Relaxed structures from a DFT study of C on Si's site next to F on C's site in SiC (P63mc)

They can include metastable forms and reference structures, such as a clean host or a free molecule. Learned potentials proposed many of the starting structures, and made any amorphous part.

A periodic cell (C200FSi199, charge +1), relaxed in DD-r2SCAN (15.1% exact exchange):
400
Lattice="15.3472 0 0 -7.6736 13.2911 0 0 0 20.0951" pbc="T T T"
Si 7.672 2.661 -0.001
Si 10.741 2.662 -0.001
Si -3.072 5.324 0.005
Si -0.002 5.321 0.001
Si 3.068 5.32 0
Si 6.138 5.322 0.002
Si 9.206 5.319 0
Si -4.607 7.979 0.001
Si -1.54 7.976 0.006
Si 1.532 7.976 0.002
Si 4.604 7.975 0.001
Si -3.074 10.635 0
Si -0.004 10.634 0
C -0.008 0.013 1.875
C 3.069 0.011 1.878
C 6.135 0.004 1.885
C 9.204 0.003 1.884
C 12.273 0.006 1.88
C -1.541 2.668 1.882
C 1.532 2.667 1.882
C 4.604 2.666 1.884
C 7.671 2.662 1.885
C 10.739 2.663 1.884
C -3.076 5.329 1.895
C -0.004 5.324 1.888
C 3.068 5.323 1.887
C 6.139 5.326 1.892
C 9.205 5.322 1.887
C -1.546 7.978 1.897
C 1.531 7.978 1.889
C 4.607 7.976 1.892
C 7.672 7.975 1.878
C 10.734 7.984 1.894
C -3.079 10.637 1.894
C -0.007 10.636 1.886
C 3.063 10.637 1.882
C 6.129 10.639 1.875
C 9.199 10.642 1.887
Si -0.005 1.788 2.503
Si 3.068 1.785 2.508
Si 6.137 1.778 2.512
Si 9.205 1.776 2.512
Si 12.274 1.779 2.509
Si -1.54 4.442 2.514
Si 1.532 4.44 2.513
Si 4.604 4.439 2.514
Si 7.672 4.433 2.515
Si 10.739 4.435 2.515
Si -3.085 7.1 2.535
Si -0.006 7.095 2.519
Si 3.068 7.094 2.517
Si 6.146 7.096 2.527
Si 9.204 7.091 2.515
Si 1.529 9.75 2.511
Si 4.594 9.749 2.506
Si 7.652 9.74 2.481
Si -4.612 9.751 2.51
Si -1.54 9.75 2.518
Si -6.144 12.432 2.48
Si -3.072 12.412 2.511
Si -0.004 12.409 2.512
Si 3.064 12.409 2.508
Si 6.131 12.412 2.499
C -0.005 1.791 4.396
C 3.069 1.785 4.4
C 6.137 1.776 4.403
C 9.207 1.774 4.403
C 12.276 1.778 4.401
C -1.543 4.447 4.405
C 1.533 4.442 4.405
C 4.608 4.443 4.405
C 7.673 4.432 4.405
C 10.74 4.433 4.405
C -3.106 7.115 4.444
C -0.012 7.1 4.412
C 3.074 7.098 4.41
C 6.164 7.107 4.438
C 9.204 7.088 4.407
C 7.65 9.745 4.377
C -4.639 9.767 4.445
C -1.55 9.754 4.409
C 1.527 9.75 4.402
C 4.595 9.75 4.398
C -6.148 12.439 4.385
C -3.075 12.412 4.405
C -0.004 12.408 4.403
C 3.066 12.408 4.4
C 6.134 12.413 4.395
Si 9.157 10.667 4.809
Si -0.018 0.029 5
Si 3.077 0.019 5.016
Si 6.14 0.006 5.024
Si 9.205 0.002 5.023
Si 12.269 0.008 5.018
Si -1.543 2.674 5.019
Si 1.534 2.672 5.022
Si 4.609 2.671 5.023
Si 7.673 2.66 5.025
Si 10.74 2.661 5.024
Si -0.005 5.327 5.027
Si 3.071 5.326 5.027
Si 6.146 5.323 5.032
Si 9.206 5.311 5.029
Si 12.266 5.327 5.033
Si -1.553 7.984 5.04
Si 1.532 7.98 5.027
Si 4.615 7.981 5.032
Si -3.073 10.646 5.032
Si -0.005 10.637 5.025
Si 3.06 10.636 5.019
Si 6.114 10.641 5.003
Si 7.716 7.985 5.071
Si 10.688 7.987 5.087
F 8.768 10.771 6.572
C -0.003 0.026 6.889
C 3.082 0.04 6.898
C 6.143 0 6.909
C 12.277 0.001 6.904
C -1.537 2.672 6.904
C 1.536 2.668 6.906
C 4.615 2.678 6.907
C 7.676 2.655 6.909
C 10.745 2.654 6.908
C -0.003 5.326 6.911
C 3.076 5.327 6.91
C 6.153 5.327 6.912
C 9.211 5.298 6.911
C 12.27 5.323 6.914
C -1.578 7.98 6.921
C 1.536 7.978 6.911
C 4.652 7.982 6.915
C -3.04 10.627 6.909
C 0.009 10.631 6.908
C 3.066 10.63 6.904
C 6.117 10.635 6.893
C 1.536 13.288 6.908
C 7.858 8.018 7.001
C 10.569 8.007 7.01
Si 1.543 0.903 7.538
Si 4.625 0.913 7.539
Si 7.678 0.885 7.538
Si 10.74 0.886 7.537
Si 13.795 0.911 7.535
Si 9.21 3.533 7.54
Si 12.272 3.548 7.54
Si 0 3.555 7.538
Si 3.076 3.555 7.538
Si 6.151 3.553 7.541
Si -1.543 6.205 7.543
Si 1.537 6.207 7.539
Si 4.618 6.206 7.541
Si -0.012 8.861 7.542
Si 3.086 8.86 7.54
Si -1.51 11.519 7.545
Si 1.537 11.516 7.538
Si 4.578 11.52 7.536
Si 7.504 11.618 7.535
Si 7.7 6.191 7.554
Si 10.725 6.185 7.557
Si -3.133 8.864 7.565
Si 6.209 8.863 7.558
Si -4.402 11.634 7.614
C 9.219 8.413 7.695
C 9.218 8.762 9.225
C 1.544 0.884 9.422
C 4.61 0.887 9.427
C 7.678 0.88 9.428
C 10.748 0.879 9.426
C 13.82 0.88 9.42
C 0.003 3.542 9.426
C 3.074 3.544 9.426
C 6.143 3.538 9.429
C 9.212 3.532 9.429
C 12.283 3.533 9.428
C -1.534 6.198 9.431
C 1.538 6.201 9.428
C 4.61 6.199 9.428
C 7.676 6.176 9.432
C 10.751 6.173 9.435
C -3.07 8.859 9.441
C 0.002 8.858 9.429
C 3.076 8.857 9.427
C 6.15 8.854 9.432
C -4.572 11.522 9.445
C -1.524 11.514 9.431
C 1.541 11.514 9.427
C 4.611 11.513 9.422
C 7.69 11.504 9.364
Si 9.228 10.579 9.942
Si 0.013 0.001 10.036
Si -1.529 2.654 10.049
Si 1.54 2.661 10.048
Si 3.073 5.316 10.05
Si 7.683 7.947 10.024
Si 10.748 7.945 10.026
Si 1.538 7.972 10.049
Si 4.608 7.969 10.048
Si 6.14 10.618 10.042
Si 4.607 13.287 10.048
Si 3.08 0.009 10.062
Si 4.608 2.659 10.052
Si 7.677 2.651 10.052
Si 10.747 2.65 10.051
Si -3.062 5.302 10.054
Si 0.004 5.315 10.05
Si 6.14 5.305 10.053
Si 9.212 5.299 10.058
Si -1.53 7.969 10.051
Si -3.045 10.623 10.07
Si 0.009 10.628 10.054
Si 3.073 10.627 10.05
Si -1.528 13.288 10.052
Si 1.539 13.286 10.05
C -1.53 2.651 11.93
C 1.538 2.654 11.929
C 4.606 2.654 11.934
C 7.676 2.652 11.934
C 10.747 2.652 11.933
C -3.065 5.308 11.934
C 0.003 5.312 11.932
C 3.073 5.313 11.932
C 6.141 5.31 11.933
C 9.211 5.306 11.936
C -1.532 7.97 11.933
C 1.539 7.972 11.932
C 4.61 7.971 11.929
C 7.687 7.968 11.909
C 10.738 7.967 11.912
C -3.061 10.627 11.94
C 0.005 10.629 11.935
C 3.075 10.629 11.931
C 6.148 10.63 11.918
C 9.212 10.601 11.859
C -4.6 13.287 11.933
C -1.532 13.287 11.933
C 1.538 13.287 11.932
C 4.609 13.286 11.929
C 7.679 13.277 11.913
Si -4.603 9.736 12.541
Si 7.682 9.736 12.538
Si -6.134 12.383 12.53
Si 0.005 1.765 12.555
Si 3.072 1.77 12.564
Si 6.141 1.769 12.564
Si 9.211 1.768 12.563
Si 12.281 1.768 12.561
Si -1.53 4.425 12.563
Si 1.538 4.428 12.561
Si 4.606 4.427 12.563
Si 7.675 4.423 12.564
Si 10.747 4.423 12.564
Si -3.068 7.083 12.554
Si 0.004 7.085 12.562
Si 3.073 7.085 12.561
Si 6.145 7.084 12.552
Si 9.212 7.079 12.555
Si -1.527 9.74 12.567
Si 1.539 9.743 12.563
Si 4.609 9.743 12.556
Si -3.064 12.401 12.564
Si 0.004 12.401 12.563
Si 3.072 12.401 12.561
Si 6.142 12.4 12.554
C 0.003 1.766 14.444
C 12.28 1.769 14.449
C -3.07 7.087 14.445
C 3.072 7.087 14.45
C 6.143 7.087 14.443
C 9.21 7.085 14.445
C -4.605 9.743 14.436
C 4.608 9.745 14.445
C 7.678 9.743 14.432
C -6.137 12.393 14.428
C -3.067 12.402 14.45
C 3.071 12.403 14.449
C 6.141 12.402 14.442
C 3.07 1.769 14.45
C 6.14 1.77 14.452
C 9.21 1.77 14.452
C -1.532 4.427 14.451
C 1.536 4.428 14.45
C 4.605 4.428 14.451
C 7.675 4.427 14.452
C 10.745 4.427 14.452
C 0.002 7.086 14.451
C -1.532 9.744 14.453
C 1.537 9.745 14.452
C 0.002 12.402 14.452
Si -1.533 2.655 15.069
Si 1.536 2.656 15.07
Si 4.605 2.657 15.072
Si 7.675 2.656 15.073
Si 10.745 2.656 15.072
Si -3.068 5.315 15.071
Si 0.002 5.315 15.073
Si 3.071 5.315 15.072
Si 6.141 5.315 15.07
Si 9.21 5.314 15.071
Si -4.604 7.972 15.066
Si -1.534 7.972 15.072
Si 1.536 7.973 15.073
Si 4.607 7.973 15.067
Si 7.677 7.973 15.064
Si -3.07 10.629 15.067
Si 0.002 10.631 15.074
Si 3.072 10.631 15.07
Si 6.143 10.63 15.062
Si 9.21 10.627 15.061
Si -7.67 13.285 15.06
Si -4.605 13.286 15.063
Si -1.533 13.289 15.073
Si 1.536 13.289 15.072
Si 4.606 13.289 15.068
C 0.001 -0.001 16.947
C -6.139 10.632 16.948
C 6.14 10.632 16.948
C -4.606 13.29 16.949
C 6.138 -0.001 16.956
C 9.208 -0.001 16.956
C 12.278 0 16.952
C -1.534 2.659 16.954
C 1.534 2.659 16.954
C 4.604 2.659 16.956
C 7.673 2.658 16.957
C 10.744 2.658 16.956
C -3.07 5.318 16.956
C 0 5.317 16.957
C 3.069 5.317 16.956
C 6.139 5.318 16.954
C 9.209 5.317 16.955
C -4.604 7.975 16.952
C -1.536 7.974 16.957
C 1.534 7.975 16.958
C 4.605 7.975 16.952
C 7.674 7.975 16.95
C -3.071 10.631 16.953
C -0.001 10.632 16.958
C 3.069 10.632 16.954
Si 1.534 0.887 17.577
Si 4.603 0.887 17.58
Si 7.673 0.886 17.584
Si 10.743 0.886 17.582
Si 13.812 0.887 17.577
Si -0.001 3.546 17.583
Si 3.069 3.546 17.583
Si 6.139 3.546 17.584
Si 9.208 3.545 17.584
Si 12.277 3.546 17.583
Si -1.536 6.203 17.586
Si 1.534 6.203 17.585
Si 4.604 6.203 17.583
Si 7.673 6.203 17.58
Si 10.743 6.204 17.583
Si -3.071 8.861 17.583
Si -0.001 8.86 17.586
Si 3.07 8.86 17.584
Si 6.139 8.86 17.578
Si 9.208 8.861 17.579
Si -4.605 11.519 17.578
Si -1.537 11.518 17.583
Si 1.534 11.519 17.584
Si 4.604 11.519 17.578
Si 7.673 11.519 17.575
C 1.533 0.89 19.47
C 4.603 0.89 19.471
C 7.671 0.888 19.475
C 10.74 0.889 19.473
C 13.809 0.891 19.469
C -0.002 3.549 19.474
C 3.068 3.548 19.474
C 6.138 3.549 19.476
C 9.207 3.548 19.475
C 12.275 3.551 19.476
C -1.538 6.206 19.478
C 1.533 6.205 19.476
C 4.603 6.205 19.475
C 7.672 6.204 19.472
C 10.74 6.208 19.477
C -3.073 8.863 19.477
C -0.004 8.861 19.479
C 3.069 8.861 19.477
C 6.137 8.863 19.471
C 9.206 8.864 19.473
C -4.607 11.522 19.473
C -1.54 11.52 19.477
C 1.531 11.52 19.475
C 4.6 11.522 19.469
C 7.67 11.523 19.469
Si -0.005 0.007 20.083
Si 3.069 0.007 20.086
Si 6.136 0.003 20.093
Si 9.206 0.002 20.093
Si 12.274 0.004 20.088
Si -1.538 2.665 20.091
Si 1.533 2.664 20.091
Si 4.603 2.663 20.093
Si 7.671 7.974 20.087
Si -6.143 10.637 20.085
Si 3.066 10.635 20.091
Si 6.133 10.636 20.083

A periodic cell (C200FSi199, net moment 1 μB), relaxed in DD-r2SCAN (15.1% exact exchange):
400
Lattice="15.3472 0 0 -7.6736 13.2911 0 0 0 20.0951" pbc="T T T"
Si 9.208 0 0
Si -1.535 2.661 0
Si 1.534 2.663 -0.001
Si 4.604 2.661 0
Si 7.673 2.658 0
Si 10.743 2.658 0
Si -3.071 5.318 0.002
Si -0.001 5.321 0.003
Si 3.07 5.321 0.003
Si 6.139 5.318 0.002
Si -1.539 7.976 0.005
Si 1.534 7.977 0.006
Si 4.607 7.976 0.005
Si -0.001 10.634 0.001
Si 3.069 10.634 0.001
C -0.001 0.007 1.876
C 3.069 0.007 1.876
C 6.137 0.002 1.882
C 9.208 0 1.885
C 12.279 0.002 1.882
C -1.535 2.663 1.885
C 1.534 2.667 1.884
C 4.603 2.663 1.885
C 7.673 2.657 1.884
C 10.743 2.657 1.884
C -3.072 5.32 1.89
C -0.002 5.324 1.888
C 3.07 5.324 1.888
C 6.14 5.32 1.89
C 9.208 5.313 1.881
C -1.543 7.978 1.894
C 1.534 7.979 1.892
C 4.611 7.978 1.894
C 7.674 7.96 1.857
C 10.742 7.96 1.857
C -3.061 10.64 1.858
C -0.002 10.635 1.888
C 3.07 10.635 1.888
C 6.129 10.64 1.858
C 9.208 10.63 1.867
Si -4.578 9.727 2.448
Si 7.647 9.727 2.448
Si 0.001 1.781 2.512
Si 3.068 1.781 2.512
Si 6.137 1.774 2.513
Si 9.208 1.772 2.514
Si 12.279 1.774 2.513
Si -1.536 4.436 2.516
Si 1.534 4.441 2.515
Si 4.604 4.436 2.516
Si 7.673 4.428 2.514
Si 10.742 4.428 2.514
Si -3.081 7.091 2.526
Si -0.005 7.097 2.522
Si 3.073 7.097 2.522
Si 6.149 7.091 2.526
Si 9.208 7.086 2.501
Si -1.54 9.753 2.517
Si 1.534 9.753 2.519
Si 4.608 9.753 2.517
Si -6.139 12.418 2.483
Si -3.073 12.407 2.506
Si -0.002 12.407 2.514
Si 3.07 12.408 2.514
Si 6.141 12.407 2.506
C -4.579 9.719 4.307
C 7.647 9.719 4.307
C 0.005 1.78 4.402
C 3.063 1.78 4.402
C 6.133 1.773 4.403
C 9.208 1.77 4.404
C 12.282 1.773 4.403
C -1.537 4.44 4.406
C 1.534 4.45 4.405
C 4.605 4.44 4.406
C 7.673 4.425 4.404
C 10.743 4.425 4.404
C -3.098 7.098 4.434
C -0.012 7.107 4.414
C 3.08 7.107 4.414
C 6.167 7.098 4.434
C 9.208 7.076 4.392
C -1.555 9.761 4.414
C 1.534 9.759 4.41
C 4.623 9.761 4.414
C -6.139 12.396 4.392
C -3.081 12.41 4.398
C -0.005 12.409 4.404
C 3.074 12.409 4.404
C 6.149 12.41 4.398
Si 9.208 10.577 4.702
Si 0.001 0.009 5.027
Si 3.068 0.009 5.027
Si 6.13 0.001 5.024
Si 9.208 -0.001 5.024
Si 12.285 0.001 5.024
Si -1.534 2.666 5.026
Si 1.534 2.678 5.025
Si 4.602 2.666 5.026
Si 7.671 2.653 5.026
Si 10.744 2.653 5.026
Si -0.005 5.333 5.029
Si 3.074 5.333 5.029
Si 6.146 5.318 5.033
Si 9.208 5.303 5.027
Si 12.27 5.318 5.033
Si -1.56 7.989 5.038
Si 1.534 7.988 5.031
Si 4.628 7.989 5.038
Si -3.109 10.641 5.023
Si -0.012 10.639 5.028
Si 3.08 10.639 5.028
Si 6.177 10.641 5.023
Si 7.721 7.981 5.059
Si 10.695 7.981 5.059
F 9.208 10.191 6.26
C 6.12 -0.001 6.907
C 12.296 -0.001 6.907
C 0.009 0.065 6.905
C 3.059 0.065 6.905
C 7.669 2.644 6.909
C 10.747 2.644 6.909
C -1.537 2.678 6.909
C 1.534 2.709 6.908
C 4.605 2.678 6.909
C -0.011 5.346 6.912
C 3.079 5.346 6.912
C 6.148 5.318 6.913
C 9.208 5.278 6.909
C 12.267 5.318 6.913
C -1.603 8 6.92
C 1.534 7.994 6.913
C 4.672 8 6.92
C -0.033 10.639 6.911
C 3.101 10.639 6.911
C -3.219 10.657 6.915
C 6.287 10.657 6.915
C 1.534 13.284 6.908
C 7.854 7.977 7.001
C 10.561 7.977 7.001
Si 1.534 0.948 7.534
Si 4.6 0.907 7.538
Si 7.666 0.872 7.537
Si 10.749 0.872 7.537
Si 13.816 0.907 7.538
Si 6.142 3.546 7.54
Si 9.208 3.519 7.538
Si 12.273 3.546 7.54
Si -0.007 3.574 7.538
Si 3.075 3.574 7.538
Si -1.558 6.22 7.541
Si 1.534 6.221 7.539
Si 4.626 6.22 7.541
Si -0.03 8.87 7.539
Si 3.098 8.87 7.539
Si -1.604 11.518 7.536
Si 1.534 11.515 7.537
Si 4.672 11.518 7.536
Si 7.697 6.176 7.553
Si 10.719 6.176 7.553
Si -3.184 8.884 7.56
Si 6.252 8.884 7.56
Si -4.765 11.634 7.627
Si 7.834 11.634 7.627
C 9.208 8.317 7.722
C 9.208 8.756 9.231
C 1.534 0.9 9.429
C 4.599 0.891 9.429
C 7.67 0.876 9.427
C 10.746 0.876 9.427
C 13.817 0.891 9.429
C 6.137 3.536 9.429
C 9.208 3.528 9.428
C 12.278 3.536 9.429
C -0.002 3.554 9.429
C 3.071 3.554 9.429
C -1.542 6.206 9.43
C 1.534 6.209 9.428
C 4.61 6.206 9.43
C 7.67 6.172 9.435
C 10.745 6.172 9.435
C -3.087 8.866 9.44
C -0.007 8.861 9.427
C 3.076 8.861 9.427
C 6.155 8.866 9.44
C -1.548 11.516 9.425
C 1.534 11.514 9.425
C 4.617 11.516 9.425
C -4.597 11.537 9.481
C 7.665 11.537 9.481
Si 7.671 2.648 10.049
Si 10.744 2.648 10.049
Si -0.002 5.325 10.048
Si 3.071 5.325 10.048
Si 7.678 7.947 10.028
Si 10.737 7.947 10.028
Si -1.544 7.979 10.046
Si 1.534 7.98 10.045
Si 4.613 7.979 10.046
Si -0.006 10.633 10.043
Si 3.075 10.633 10.043
Si 9.208 10.6 9.977
Si -1.543 13.288 10.047
Si 1.534 13.285 10.046
Si 4.611 13.288 10.047
Si 0.002 0.015 10.068
Si 3.066 0.015 10.068
Si -1.533 2.66 10.05
Si 1.534 2.67 10.05
Si 4.601 2.66 10.05
Si 6.136 5.305 10.052
Si 9.208 5.297 10.055
Si 12.279 5.305 10.052
Si -3.074 10.635 10.064
Si 6.142 10.635 10.064
C 0.002 0.004 11.943
C 3.066 0.004 11.943
C -1.532 2.657 11.935
C 1.534 2.663 11.935
C 4.601 2.657 11.935
C 7.672 2.652 11.933
C 10.744 2.652 11.933
C -0.001 5.319 11.933
C 3.069 5.319 11.933
C 6.137 5.31 11.935
C 9.208 5.305 11.936
C 12.279 5.31 11.935
C -1.538 7.975 11.931
C 1.534 7.977 11.93
C 4.606 7.975 11.931
C 7.682 7.967 11.916
C 10.734 7.967 11.916
C -3.07 10.629 11.942
C -0.003 10.633 11.929
C 3.071 10.633 11.929
C 6.138 10.629 11.942
C 9.208 10.594 11.892
C -1.539 13.288 11.932
C 1.534 13.288 11.931
C 4.607 13.288 11.932
Si -6.139 12.386 12.541
Si 0.003 1.775 12.567
Si 3.066 1.775 12.567
Si 6.136 1.769 12.561
Si 9.208 1.768 12.56
Si 12.28 1.769 12.561
Si -1.533 4.429 12.563
Si 1.534 4.435 12.562
Si 4.601 4.429 12.563
Si 7.671 4.423 12.562
Si 10.744 4.423 12.562
Si -3.072 7.085 12.552
Si -0.001 7.091 12.559
Si 3.07 7.091 12.559
Si 6.141 7.085 12.552
Si 9.208 7.079 12.555
Si -4.607 9.735 12.55
Si -1.535 9.745 12.562
Si 1.534 9.748 12.557
Si 4.604 9.745 12.562
Si 7.675 9.735 12.55
Si -3.072 12.403 12.563
Si -0.002 12.403 12.559
Si 3.07 12.403 12.559
Si 6.14 12.403 12.563
C -3.071 7.087 14.445
C 0 7.089 14.45
C 3.069 7.089 14.45
C 6.139 7.087 14.445
C 9.208 7.084 14.446
C -4.605 9.741 14.443
C 1.534 9.747 14.448
C 7.674 9.741 14.443
C -6.139 12.394 14.437
C -0.001 12.404 14.45
C 3.069 12.404 14.45
C 0.001 1.773 14.454
C 3.067 1.773 14.454
C 6.137 1.771 14.451
C 9.208 1.77 14.451
C 12.279 1.771 14.451
C -1.533 4.43 14.452
C 1.534 4.432 14.452
C 4.601 4.43 14.452
C 7.672 4.426 14.451
C 10.744 4.426 14.451
C -1.534 9.745 14.451
C 4.602 9.745 14.451
C -3.07 12.404 14.451
C 6.138 12.404 14.451
Si 6.138 -0.001 15.07
Si 12.278 -0.001 15.07
Si -1.534 2.658 15.073
Si 1.534 2.66 15.074
Si 4.603 2.658 15.073
Si 7.672 2.655 15.071
Si 10.743 2.655 15.071
Si -3.069 5.315 15.069
Si 0 5.318 15.072
Si 3.068 5.318 15.072
Si 6.137 5.315 15.069
Si 9.208 5.312 15.068
Si -1.535 7.973 15.069
Si 1.534 7.975 15.071
Si 4.604 7.973 15.069
Si 7.674 7.971 15.065
Si 10.742 7.971 15.065
Si -3.071 10.63 15.066
Si 0 10.632 15.07
Si 3.068 10.632 15.07
Si 6.139 10.63 15.066
Si 9.208 10.626 15.063
Si -7.672 13.288 15.065
Si -4.607 13.288 15.065
Si 1.534 13.289 15.071
C 0.001 0 16.95
C 3.067 0 16.95
C 7.673 7.972 16.95
C 10.743 7.972 16.95
C 9.208 10.631 16.948
C 6.138 0 16.953
C 12.277 0 16.953
C -1.535 2.659 16.957
C 1.534 2.661 16.957
C 4.603 2.659 16.957
C 7.672 2.657 16.956
C 10.743 2.657 16.956
C -3.069 5.315 16.953
C 0 5.318 16.957
C 3.069 5.318 16.957
C 6.137 5.315 16.953
C 9.208 5.313 16.951
C -1.535 7.973 16.953
C 1.534 7.975 16.957
C 4.603 7.973 16.953
C -3.07 10.632 16.95
C 0 10.632 16.954
C 3.068 10.632 16.954
C 6.138 10.632 16.95
C 1.534 13.29 16.956
Si 1.534 0.888 17.58
Si 4.603 0.886 17.58
Si 7.673 0.885 17.583
Si 10.742 0.885 17.583
Si 13.812 0.886 17.58
Si -0.001 3.546 17.585
Si 3.069 3.546 17.585
Si 6.138 3.544 17.584
Si 9.208 3.542 17.582
Si 12.277 3.544 17.584
Si -1.536 6.203 17.585
Si 1.534 6.204 17.586
Si 4.604 6.203 17.585
Si 7.673 6.198 17.577
Si 10.743 6.198 17.577
Si -3.069 8.859 17.577
Si -0.001 8.86 17.585
Si 3.07 8.86 17.585
Si 6.138 8.859 17.577
Si 9.208 8.858 17.574
Si -4.605 11.519 17.574
Si -1.534 11.519 17.578
Si 1.534 11.518 17.585
Si 4.602 11.519 17.578
Si 7.673 11.519 17.574
C 1.534 0.89 19.47
C 4.604 0.888 19.471
C 7.673 0.886 19.474
C 10.742 0.886 19.474
C 13.811 0.888 19.471
C -0.001 3.548 19.476
C 3.069 3.548 19.476
C 6.139 3.546 19.476
C 9.208 3.542 19.473
C 12.277 3.546 19.476
C -1.537 6.204 19.477
C 1.534 6.205 19.477
C 4.605 6.204 19.477
C 7.673 6.196 19.465
C 10.742 6.196 19.465
C -3.07 8.861 19.467
C -0.002 8.861 19.478
C 3.07 8.861 19.478
C 6.138 8.861 19.467
C 9.208 8.859 19.463
C -4.604 11.522 19.464
C -1.531 11.522 19.466
C 1.534 11.518 19.476
C 4.599 11.522 19.466
C 7.672 11.522 19.464
Si -0.001 0.004 20.085
Si 3.07 0.004 20.085
Si 6.139 0.001 20.092
Si 12.277 0.001 20.092
Si 9.208 5.313 20.091
Si 7.673 7.966 20.076
Si 10.743 7.966 20.076
Si -6.139 10.634 20.075
Si -3.064 10.637 20.077
Si 6.132 10.637 20.077
